Relaxed crystal structures

LaTiSbO6 (P312), relaxed in r2SCAN+U:
{"group": "P312", "cell": {"a": 5.23, "c": 5.185}, "sites": [["La", "1a", 0, 0, 0], ["Ti", "1d", "1/3", "2/3", 0.5], ["Sb", "1f", "2/3", "1/3", 0.5], ["O", "6l", 0.3734, -0.0016, 0.289]]}

LaTiSbO6 (P6322), relaxed in r2SCAN+U:
{"group": "P6_322", "cell": {"a": 5.209, "c": 10.464}, "sites": [["La", "2a", 0, 0, 0], ["Ti", "2c", "1/3", "2/3", 0.25], ["Sb", "2d", "2/3", "1/3", 0.25], ["O", "12i", 0.3717, -0.0017, 0.1453]]}

LaTiAsO6 (P6322), relaxed in r2SCAN+U:
{"group": "P6_322", "cell": {"a": 5.036, "c": 10.374}, "sites": [["La", "2a", 0, 0, 0], ["Ti", "2c", "1/3", "2/3", 0.25], ["As", "2d", "2/3", "1/3", 0.25], ["O", "12i", 0.3877, 0.0182, 0.1487]]}

LaTi(BO3)2 (P-1), relaxed in r2SCAN+U:
{"group": "P-1", "cell": {"a": 4.881, "b": 4.924, "c": 6.117, "alpha": 66.77, "beta": 89.96, "gamma": 61.27}, "sites": [["La", "1a", 0, 0, 0], ["Ti", "1f", 0.5, 0, 0.5], ["B", "2i", 0.2369, 0.521, 0.7186], ["O", "2i", 0.0599, 0.4393, 0.2722], ["O", "2i", 0.289, 0.7719, 0.7213], ["O", "2i", 0.4909, 0.2194, 0.7312]]}

LaTi(BO3)2 (P21/m), relaxed in r2SCAN+U:
{"group": "P2_1/m", "cell": {"a": 4.861, "b": 11.065, "c": 4.9, "beta": 118.9}, "sites": [["La", "2e", 0.3435, 0.25, 0.6768], ["Ti", "2a", 0, 0, 0], ["B", "4f", 0.3297, 0.6069, 0.6605], ["O", "4f", 0.075, 0.614, 0.3668], ["O", "4f", 0.2833, 0.6096, 0.9171], ["O", "4f", 0.3713, 0.1122, 0.2987]]}

LaTiRuO6 (P6322), relaxed in r2SCAN+U:
{"group": "P6_322", "cell": {"a": 5.134, "c": 10.461}, "sites": [["La", "2a", 0, 0, 0], ["Ti", "2c", "1/3", "2/3", 0.25], ["Ru", "2d", "2/3", "1/3", 0.25], ["O", "12i", 0.3712, 0.0018, 0.1464]]}

BaLaAlTiO6 (F-43m), relaxed in r2SCAN+U:
{"group": "F-43m", "cell": {"a": 7.792}, "sites": [["Al", "4a", 0, 0, 0], ["Ti", "4b", 0.5, 0.5, 0.5], ["La", "4c", 0.25, 0.25, 0.25], ["Ba", "4d", 0.75, 0.75, 0.75], ["O", "24f", 0.2473, 0, 0]]}
